Ba8Cu3Ag3Zn2 (P1)

This crystal was built from Ba4Au3Zn (Pmm2; itself a constructed crystal) by replacing 50% of the Au by Cu in an ordered pattern, then rearranging the Cu and Au atoms into a pattern of space group P1, then replacing Au by Ag.

How was it computed?
The geometry is from r2SCAN (our DFT code, 500 eV cutoff). Values from the hybrid HSE06 (our DFT code) and PBEsol (our DFT code) follow a separate relaxation.

Computing times, on virtual CPUs of a shared AMD EPYC server
Method | k-points | One run
r2SCAN (our DFT code) | 5×5×3 | 3 min on 4 CPUs
r2SCAN (GPAW) | 5×5×3 | not given
PBEsol (our DFT code) | 5×5×3 | 2.9 min on 2 CPUs
HSEsol (our DFT code) | 5×5×3 | 5.5 min on 12 CPUs
HSE06 (our DFT code) | 5×5×3 | 3 min on 12 CPUs
One run is the wall time to compute the 16-atom cell from scratch, at fixed geometry with those k-points, plus any analysis of its bands, orbitals and charges, which differs between methods.

HSE06 tends to make a metal's bands too wide and its moments too large, so a GGA is often nearer to measurement. The density of states is a broadened average over interpolated bands, and can be 20% or more from the value at the Fermi level itself.

Where are the atoms?
The crystal is triclinic, P1 (No. 1), with a = 6.638 Å, b = 6.640 Å, c = 13.629 Å, α = 103.9°, β = 104.1°, γ = 90.4°. Its sites are Zn (0.476, 0.938, 0.9133), (0.952, 0.460, 0.9132); Ba (0.011, 0.995, 0.9981), (0.504, 0.488, 0.9997), (0.616, 0.102, 0.7179), (0.117, 0.603, 0.7196), (0.503, 0.492, 0.4936), (0.002, 0.990, 0.4929), (0.120, 0.605, 0.2234), (0.622, 0.101, 0.2234); Cu (0.652, 0.657, 0.3114), (0.471, 0.936, 0.4065), (0.666, 0.651, 0.8177); Ag (0.167, 0.135, 0.2996), (0.958, 0.460, 0.4185), (0.157, 0.143, 0.7997).

What does the calculation predict?
Formation energy (eV/atom): r2SCAN gives −0.126, HSE06 gives −0.140, PBEsol gives −0.109
Volume per atom (Å³): r2SCAN gives 35.27, HSE06 gives 36.93, PBEsol gives 32.91
Density of states within 0.4 eV of E_F (states/eV per atom): r2SCAN gives 0.76, HSE06 gives 0.64, PBEsol gives 0.78

It has no band gap in r2SCAN. It has none in HSEsol or HSE06 either.